Relaxed structures: amorphous Si50La25Ti25 oxide

A learned potential made each cell by melting and quenching, and DFT then relaxed it at 0 K.

A cell of the glass, with its volume free (La8O64Si17Ti9), relaxed in r2SCAN+rVV10:
98
Lattice="10.8501 0 0 0 10.8501 0 0 0 10.8501" pbc="T T T"
O 1.582 9.914 0.152
Si 5.913 0.474 0.438
O 3.991 3.881 0.397
O 4.294 0.688 0.482
O 6.885 1.771 0.467
O 5.483 6.217 0.473
Si 4.264 7.239 0.657
Si 2.651 3.174 0.891
O 7.6 8.471 0.936
Ti 8.86 4.981 0.978
O 1.483 4.247 1.21
O 4.867 8.575 1.354
O 9.62 3.464 1.509
Ti 1.331 6.456 1.609
O 3.154 6.619 1.676
O 10.091 10.304 1.681
Ti 9.884 1.33 1.858
O 10.333 5.847 1.872
Si 6.348 8.972 1.867
O 6.29 10.616 1.896
O 3.033 2.409 2.357
O 0.806 8.136 2.363
O 1.985 10.685 2.425
O 7.906 5.569 2.557
O 8.492 1.514 2.774
O 0.595 2.042 2.812
Ti 0.18 4.155 2.78
Si 2.035 1.306 3.086
La 9.225 8.229 3.16
Si 1.558 9.315 3.244
O 6.707 8.463 3.327
O 1.382 5.349 3.448
O 6.445 3.591 3.836
Si 6.926 5.127 3.801
O 5.513 5.946 3.773
O 2.783 8.674 3.97
La 3.985 4.193 4.081
La 6.858 1.082 4.203
O 0.358 9.77 4.311
O 10.257 3.746 4.392
O 8.494 10.035 4.46
O 2.453 0.957 4.59
La 4.713 7.986 4.715
O 4.775 1.95 4.807
O 9.85 6.857 5.134
O 7.548 5.45 5.335
Si 3.804 0.872 5.529
O 10.716 1.295 5.561
Si 9.875 2.706 5.625
O 2.212 3.522 5.557
O 3.241 6.084 5.593
O 8.301 2.377 5.657
O 4.544 10.31 5.689
Si 0.177 10.564 5.741
La 0.894 5.475 6.014
Si 8.31 9.78 6.048
O 7.75 8.238 6.278
Ti 8.596 6.626 6.396
O 9.838 9.892 6.633
O 1.532 10.277 6.607
O 7.199 10.773 6.635
O 4.413 4.058 6.742
Si 3.004 3.149 6.946
O 10.299 3.602 6.907
O 3.438 1.569 6.967
La 6.856 3.559 7.088
O 4.848 7.55 7.052
Ti 3.969 6.03 7.314
O 10.051 6.518 7.802
O 7.932 5.414 8.008
La 5.624 9.613 8.028
O 2.082 3.537 8.18
O 2.334 6.304 8.18
Si 1.681 10.093 8.201
O 1.377 8.571 8.639
O 4.989 5.451 8.81
O 3.187 10.449 8.797
O 8.344 2.498 8.942
O 0.698 0.279 8.981
Si 9.189 5.797 8.998
O 7.078 8.157 9.018
La 0.03 2.706 9.066
O 5.856 3.016 9.258
Si 2.073 7.333 9.422
O 9.878 4.667 9.929
O 9.385 9.189 10.02
O 6.263 10.435 10.041
Si 7.252 2.739 10.071
O 3.534 7.697 10.102
Si 8.082 8.23 10.217
Ti 5.376 4.669 10.3
O 8.719 6.689 10.34
Ti 2.735 0.313 10.482
O 1.163 6.783 10.646
Ti 10.596 10.327 10.704
O 10.01 1.227 10.827
O 2.017 2.032 10.761
O 7.317 4.233 10.846

A cell of the glass, with its volume free (La10O67Si18Ti8), relaxed in r2SCAN+rVV10:
103
Lattice="11.3387 0 0 0 11.3387 0 0 0 11.3387" pbc="T T T"
La 2.55 1.79 0.068
La 7.746 5.924 0.484
Si 6.013 8.878 0.48
Ti 10.117 0.143 0.646
O 7.908 3.308 0.607
O 0.65 0.388 0.717
O 3.162 4.145 0.685
O 10.234 4.324 0.85
O 5.445 5.096 0.923
O 6.53 10.195 1.219
La 6.565 1.305 1.444
O 8.983 7.363 1.545
Ti 1.909 7.522 1.473
O 6.076 7.704 1.673
O 8.631 0.304 1.755
O 3.6 6.821 1.903
O 1.968 9.188 1.989
O 2.873 0.511 2.053
Ti 4.052 4.682 2.221
Ti 1.394 10.932 2.266
O 10.118 2.391 2.456
Si 10.004 4.019 2.461
La 8.483 9.131 2.5
O 0.917 6.622 2.652
O 10.66 10.771 2.731
Si 4.938 7.291 2.801
O 4.778 3.113 2.872
O 8.71 4.717 3.116
Ti 9.606 0.971 3.427
O 11.334 4.3 3.358
O 2.617 4.749 3.401
O 5.395 5.868 3.466
O 5.248 0.732 3.6
Si 1.173 5.395 3.686
O 7.869 1.525 3.822
O 4.68 8.497 3.763
Si 4.882 2.159 4.202
O 1.422 10.959 4.158
O 0.042 8.524 4.537
La 3.715 10.36 4.558
O 7.834 7.647 4.776
O 9.122 9.934 4.84
Ti 11.154 10.219 4.789
La 7.281 5.382 4.869
O 10.496 1.107 4.951
O 6.105 2.861 5.103
O 3.609 2.116 5.224
Si 7.557 2.095 5.301
O 0.885 5.608 5.255
O 8.573 3.266 5.758
Si 8.463 8.76 5.794
La 10.986 3.442 5.919
O 5.131 10.885 6.171
O 7.525 0.84 6.336
O 2.669 8.896 6.332
La 0.364 7.454 6.566
O 0.155 10.061 6.636
Si 3.304 2.577 6.779
O 3.262 4.221 6.785
O 7.346 9.5 6.762
O 9.421 8.047 6.898
Si 6.533 10.925 6.852
O 1.709 2.17 6.983
O 4.001 6.819 7.145
O 5.694 4.968 7.253
Si 4.124 5.291 7.644
O 10.683 5.26 7.638
Si 3.327 8.221 7.6
O 8.11 5.056 7.811
O 4.224 1.925 7.902
O 10.711 2.248 7.887
Si 11.174 10.445 8.154
Si 0.862 1.847 8.387
O 6.699 2.798 8.399
Si 6.729 4.409 8.393
O 9.622 10.778 8.354
O 6.506 11.276 8.431
O 2.07 7.661 8.577
O 4.236 9.149 8.594
O 0.855 0.234 8.689
La 8.613 1.481 8.734
Si 9.489 5.266 8.719
O 0.009 9.033 9.06
O 3.814 5.136 9.22
Ti 5.493 1.356 9.331
La 8.655 8.761 9.268
O 1.461 2.601 9.636
O 9.358 3.939 9.74
O 9.275 6.546 9.675
Si 1.348 8.444 9.824
O 6.372 4.962 9.863
Si 3.857 9.884 10.009
O 4.175 0.123 10.126
O 2.253 9.721 10.223
O 6.878 1.147 10.479
O 4.773 2.634 10.653
Ti 4.646 4.439 10.742
O 6.961 8.204 10.703
O 9.837 1.743 10.926
O 1.163 7.495 11.1
O 4.505 9.039 11.235
O 9.643 10.05 11.154
Si 9.353 3.269 11.252

A cell of the glass, with its volume free (La8O64Si17Ti9), relaxed in r2SCAN+rVV10:
98
Lattice="10.9038 0 0 0 10.9038 0 0 0 10.9038" pbc="T T T"
O 10.545 2.509 0.138
Ti 7.23 5.577 0.083
La 0.836 4.4 0.233
O 5.761 6.501 0.17
O 1.716 8.725 0.201
O 6.936 3.732 0.419
O 10.72 6.94 0.594
Si 5.057 9.721 0.839
O 3.817 10.794 0.812
O 2.888 5.583 1.189
O 8.348 1.54 1.301
Si 3.987 4.416 1.331
Si 0.692 8.145 1.27
O 6.432 10.383 1.318
Ti 2.889 1.259 1.553
O 4.625 8.404 1.631
O 1.224 0.503 1.798
O 7.741 5.777 1.819
O 10.542 9.318 1.766
O 3.431 3.041 2.126
O 5.19 4.755 2.35
Ti 7.685 0.142 2.459
O 0.54 4.11 2.573
O 1.478 7.656 2.604
La 7.272 3.507 2.72
Si 0.225 10.506 2.695
La 5.907 6.928 2.929
O 9.873 0.475 3.27
O 3.643 1.011 3.362
O 6.916 1.214 3.534
O 7.702 9.498 3.561
Si 1.971 8.515 3.874
O 3.465 9.133 3.932
O 1.02 9.847 3.959
Ti 3.871 2.852 4.145
Si 0.867 3.822 4.095
O 0.625 2.198 4.497
O 8.962 2.638 4.505
O 2.455 3.95 4.53
Si 10.086 1.478 4.591
O 5.53 3.207 4.654
O 7.631 5.039 4.678
Ti 3.894 10.723 4.758
O 4.481 6.123 4.92
Si 6.98 9.395 5.005
O 10.791 4.677 5.145
O 1.948 7.433 5.102
O 5.64 10.405 5.072
O 6.591 7.869 5.205
Ti 8.932 4.302 5.564
O 3.824 1.657 5.698
Si 3.296 6.711 5.777
O 10.006 0.505 5.861
O 10.131 8.628 5.901
O 7.867 10.111 6.193
La 6.441 1.747 6.313
O 2.949 10.363 6.389
Si 9.511 9.972 6.459
O 2.453 5.651 6.733
O 3.96 7.897 6.694
La 0.131 6.698 6.813
La 6.329 6.207 6.898
O 8.275 3.212 6.959
O 8.909 5.618 7.029
Ti 2.631 1.546 7.293
Si 3.668 9.324 7.436
O 5.167 9.94 7.725
O 1.065 1.097 7.794
O 3.068 3.316 8.05
Si 3.059 4.963 8.141
O 9.735 10.025 8.077
O 4.505 5.648 8.261
O 5.755 2.624 8.366
O 6.701 7.879 8.383
Ti 8.905 4.332 8.462
O 3.467 0.837 8.715
O 2.755 9.038 8.709
O 10.572 4.222 8.801
Si 6.165 9.299 8.85
O 10.846 7.465 8.879
O 7.062 4.552 9.131
O 7.351 10.383 9.14
O 2.126 5.501 9.333
Si 8.884 9.99 9.447
O 8.264 2.356 9.619
Ti 4.162 2.358 9.699
Si 6.698 2.988 9.794
La 1.479 10.751 9.798
O 8.899 5.951 9.98
Si 9.859 7.245 10.091
O 5.235 9.213 10.188
O 8.973 8.606 10.284
O 9.649 0.196 10.354
La 3.614 7.144 10.357
O 5.645 1.814 10.536
O 4.24 3.975 10.671
Si 9.206 1.717 10.84
O 2.52 1.989 10.813

A cell of the glass, with its volume free (La8O64Si17Ti9), relaxed in r2SCAN+rVV10:
98
Lattice="11.0127 0 0 0 11.0127 0 0 0 11.0127" pbc="T T T"
O 5.617 3.797 0.184
O 4.915 6.049 0.239
Ti 6.724 5.37 0.307
Si 10.135 4.486 0.352
La 9.424 1.208 0.499
La 5.836 1.331 0.587
O 8.857 5.429 0.78
O 10.384 9.841 0.988
O 6 10.099 0.966
La 8.994 7.86 1.089
O 3.214 4.711 1.223
O 2.849 7.624 1.315
O 10.635 3.335 1.361
La 1.858 2.414 1.569
Ti 4.055 6.439 2.033
O 0.179 7.359 2.002
O 7.818 1.376 2.167
O 6.487 5.359 2.223
O 5.305 7.77 2.248
Si 5.872 9.27 2.31
O 3.078 0.371 2.354
La 1.262 9.565 2.417
O 7.474 9.081 2.815
O 0.305 0.928 2.881
O 5.581 2.09 3.092
O 5.107 10.084 3.48
Ti 0.056 6.699 3.597
O 9.183 6.747 3.635
O 2.652 3.104 3.664
O 9.621 10.225 3.745
Ti 7.394 1.772 3.845
Si 6.578 4.934 3.762
O 3.556 6.389 3.841
Si 3.693 10.833 3.784
O 7.747 3.816 3.983
O 0.58 4.912 4.035
Si 8.106 9.82 4.145
Si 10.471 0.584 4.227
O 5.136 4.459 4.355
O 2.674 9.706 4.36
O 7.295 0.093 4.601
O 9.359 1.77 4.56
Ti 4.754 2.517 4.604
O 0.595 8.023 4.577
Si 1.707 3.905 4.651
O 6.886 6.259 4.71
O 3.847 0.949 4.941
Si 8.254 7.073 4.933
O 8.083 8.63 5.257
O 0.313 0.059 5.478
La 9.56 3.885 5.472
Ti 4.044 5.775 5.536
O 6.231 2.272 5.578
O 0.774 3.041 5.708
O 2.66 4.558 5.808
O 9.103 6.412 6.187
La 1.414 9.343 6.346
O 5.25 5.114 6.878
O 3.541 6.811 7.017
Ti 1.646 3.436 7.405
O 8.613 3.615 7.574
Si 9.609 7.107 7.613
O 0.16 7.48 7.591
O 8.098 10.857 7.577
O 3.328 2.819 7.749
La 7.024 1.737 7.913
O 8.6 8.261 7.999
Si 4.576 5.992 8.085
O 1.088 4.93 8.155
O 0.715 2.111 8.259
O 0.594 10.372 8.554
O 9.571 5.848 8.663
O 5.598 7.084 8.672
Si 8.133 9.692 8.655
Si 8.712 4.462 8.95
O 2.748 0.69 9.132
Si 1.128 0.798 9.115
Si 3.675 2.022 9.12
O 5.171 1.516 9.219
O 3.957 5.019 9.247
Ti 0.721 6.37 9.334
O 6.642 9.408 9.26
O 7.296 4.837 9.59
O 2.292 7.187 9.694
Si 5.878 8.12 9.891
O 9.143 10.027 9.893
O 9.604 3.631 10.041
O 7.635 1.531 10.239
O 10.659 7.82 10.179
Ti 11.006 9.569 10.272
O 4.4 8.637 10.375
O 3.338 2.902 10.493
O 0.609 0.908 10.644
O 0.384 5.363 10.817
Si 2.901 8.226 10.798
Si 4.133 4.51 10.851
O 6.967 7.356 10.896
O 1.843 9.451 10.945

A cell of the glass, with its volume free (La10O67Si18Ti8), relaxed in r2SCAN+rVV10:
103
Lattice="11.265 0 0 0 11.265 0 0 0 11.265" pbc="T T T"
La 8.964 3.949 0.202
O 4.352 4.52 0.185
O 9.684 1.38 0.296
Si 3.402 5.799 0.434
O 2.127 8.904 0.775
O 6.948 2.953 0.891
O 0.495 11.056 0.878
La 6.767 0.496 1.095
O 2.04 5.176 1.128
O 1.023 2.599 1.346
O 10.813 4.918 1.341
Si 0.725 9.512 1.328
Ti 5.353 3.457 1.399
O 4.278 6.852 1.35
O 10.742 8.41 1.397
Ti 10.879 1.322 1.743
O 6.996 7.25 1.819
O 3.118 0.294 1.921
Si 0.887 4.205 1.853
O 5.654 9.729 1.885
Si 5.617 6.519 2.312
O 5.11 1.906 2.457
O 9.932 2.767 2.496
O 5.664 4.914 2.489
O 8.071 10.369 2.604
La 3.5 9.084 2.75
Ti 6.831 8.842 2.865
O 0.888 9.39 3.018
Si 3.877 1.051 3.145
Si 10.909 8.208 3.086
O 10.341 0.299 3.161
O 0.422 6.84 3.396
O 1.055 4.232 3.46
O 5.362 7.54 3.557
Si 8.828 0.021 3.721
O 8.055 1.514 3.659
Si 9.009 2.854 3.823
O 3.048 2.258 3.863
O 3 6.496 3.944
O 8.304 4.243 4.028
O 9.614 8.449 3.97
O 4.317 11.12 4.139
Ti 1.298 5.705 4.56
O 6.477 9.563 4.611
O 3.68 8.755 5.182
O 9.858 2.636 5.292
Si 2.566 2.739 5.326
Si 3.55 7.152 5.319
O 8.736 10.917 5.258
O 1.208 1.866 5.584
O 2.347 4.287 5.704
Ti 5.101 9.999 5.682
O 11.162 5.983 5.846
O 7.325 6.908 5.905
La 8.906 5.127 6.069
O 2.185 6.758 6.175
La 8.788 8.813 6.208
Si 11.049 2.061 6.304
O 4.68 6.431 6.271
O 3.709 2.295 6.418
O 5.631 0.408 6.614
O 3.205 10.919 6.762
O 10.588 0.677 6.937
Si 6.052 7.163 6.886
La 8.004 1.186 7.04
O 11.015 8.724 6.967
O 5.711 8.761 6.95
Si 4.147 0.89 7.102
O 7.303 3.659 7.11
Ti 0.645 7.139 7.231
O 11.177 3.19 7.489
La 1.082 10.468 7.71
O 8.069 10.355 7.909
La 3.048 5.105 8.032
O 9.266 6.587 7.978
O 2.172 8.278 8.101
O 6.34 6.524 8.334
O 0.899 5.91 8.508
Si 6.724 3.753 8.596
O 4.112 1.221 8.717
O 5.026 3.814 8.835
O 9.069 1.894 9.054
O 6.606 2.133 9.118
Si 0.45 3.071 9.053
O 2.057 3.254 9.146
Ti 8.103 6.634 9.32
Si 5.035 2.266 9.525
Si 8.265 10.028 9.49
O 0.296 1.428 9.597
O 7.54 4.646 9.62
O 8.136 8.442 9.659
O 2.429 10.419 9.736
O 9.816 10.635 9.786
Ti 2.239 8.586 9.916
Si 9.975 0.976 9.961
O 0.506 8.519 10.014
O 10.872 3.974 10.051
O 2.882 6.619 10.384
O 7.269 10.83 10.459
O 9.081 6.196 10.809
La 0.065 6.355 10.793
La 2.438 1.026 11.025
O 4.706 1.985 11.07

A cell of the glass, with its volume free (La8O64Si17Ti9), relaxed in r2SCAN+rVV10:
98
Lattice="10.9866 0 0 0 10.9866 0 0 0 10.9866" pbc="T T T"
O 6.309 4.575 0.227
Ti 2.319 6.965 0.213
La 9.532 7.528 0.201
O 5.678 1.284 0.338
La 0.016 0.146 0.492
La 0.284 4.174 0.465
O 4.6 6.738 0.639
O 2.066 8.748 1.042
O 8.727 0.502 1.119
Ti 5.294 10.777 1.066
Si 5.371 5.467 1.245
O 1.496 2.093 1.31
O 9.576 3.186 1.778
O 4.286 4.495 1.926
O 2.002 6.227 1.906
O 9.965 9.128 1.866
O 3.571 10.751 1.923
O 10.407 6.215 1.958
O 6.489 5.931 2.349
Si 2.449 9.589 2.333
O 6.548 10.574 2.38
Si 7.901 0.456 2.511
Ti 2.385 1.347 2.601
O 1.273 10.712 2.692
O 7.622 2.011 2.926
Si 0.725 6.06 2.873
O 4.016 2.138 2.962
Si 8.947 2.997 3.249
Si 4.284 3.67 3.321
O 0.747 4.433 3.259
Si 9.418 9.225 3.367
O 8.198 8.154 3.628
Si 6.827 5.119 3.694
O 2.925 8.812 3.666
O 8.857 10.751 3.652
O 8.269 4.411 3.834
O 5.723 3.991 3.982
O 1.57 2.062 4.178
O 3.126 4.209 4.349
O 0.84 6.86 4.263
Si 1.578 3.669 4.428
O 9.781 2.392 4.463
O 10.431 9.112 4.624
O 6.784 6.258 4.874
Si 7.908 7.449 5.053
Si 3.027 9.277 5.24
La 10.874 0.537 5.443
O 4.441 10.099 5.368
O 9.287 6.724 5.573
Ti 10.923 7.562 5.673
O 1.795 10.186 5.722
O 0.963 3.985 5.887
O 4.614 1.658 6.148
O 7.358 8.461 6.183
O 3.077 8.037 6.295
Si 4.796 0.087 6.612
O 5.359 4.261 6.58
La 8.247 4.282 6.891
La 4.663 6.351 6.878
O 0.667 6.458 6.944
Si 5.246 2.783 7.147
O 6.304 10.848 7.133
Si 1.055 4.944 7.204
O 10.877 8.763 7.236
O 9.229 10.63 7.198
O 6.836 2.403 7.265
O 9.428 2.181 7.447
O 7.325 6.297 7.539
Ti 7.798 0.82 7.702
O 1.031 1.148 7.663
O 2.611 4.984 7.668
Si 7.252 7.883 7.736
O 3.677 10.9 7.813
O 10.902 4.325 8.2
Si 9.759 9.46 8.18
O 5.747 8.192 8.272
La 2.003 9.183 8.344
Ti 10.902 2.442 8.501
O 4.307 2.672 8.525
O 8.511 8.477 8.597
Ti 2.611 1.325 8.744
O 7.571 4.146 9.089
O 4.727 5.565 9.077
Ti 3.426 4.366 9.24
O 1.835 2.895 9.339
O 7.818 0.691 9.39
O 10.524 9.735 9.584
O 3.338 7.825 9.672
O 2.101 0.151 9.942
Ti 5.186 7.77 10.089
O 10.299 2.185 10.183
Si 7.448 5.31 10.201
O 7.003 6.88 10.259
O 0.707 6.947 10.461
O 2.547 5.07 10.63
O 8.957 5.283 10.836
O 5.444 9.338 10.892
La 7.78 2.384 10.953
